Relaxed surfaces of Ti2SeS3 (P-3m1)

Miller indices refer to the conventional cell with roughly a = 6.9 Å, c = 5.8 Å. A slab's termination, or an adsorbate's site, needn't be the most stable one. Unless it was free, the lattice is the bulk crystal's, which may come from another functional.

A (0001) slab (12 S, 4 Se and 8 Ti atoms), relaxed in r2SCAN+rVV10:
24
Lattice="6.8797 0 0 -3.4398 5.958 0 0 0 23.7199" pbc="T T F"
Se 0 3.972 7.33
S 1.723 0.995 7.534
S 5.156 0.995 7.534
S 3.44 3.968 7.534
Ti 0 0 8.916
Ti -1.719 2.98 8.924
Ti 1.719 2.98 8.924
Ti 0 5.956 8.924
S 0 1.99 10.309
S -1.717 4.963 10.309
S 1.717 4.963 10.309
Se 3.44 1.986 10.501
Se 0 3.972 13.219
S 1.723 0.995 13.41
S 5.157 0.995 13.41
S 3.44 3.968 13.41
Ti 0 0 14.804
Ti 3.44 0.002 14.796
Ti 1.721 2.978 14.796
Ti 5.158 2.978 14.796
S 0 1.99 16.186
S -1.717 4.963 16.186
S 1.717 4.963 16.186
Se 3.44 1.986 16.39
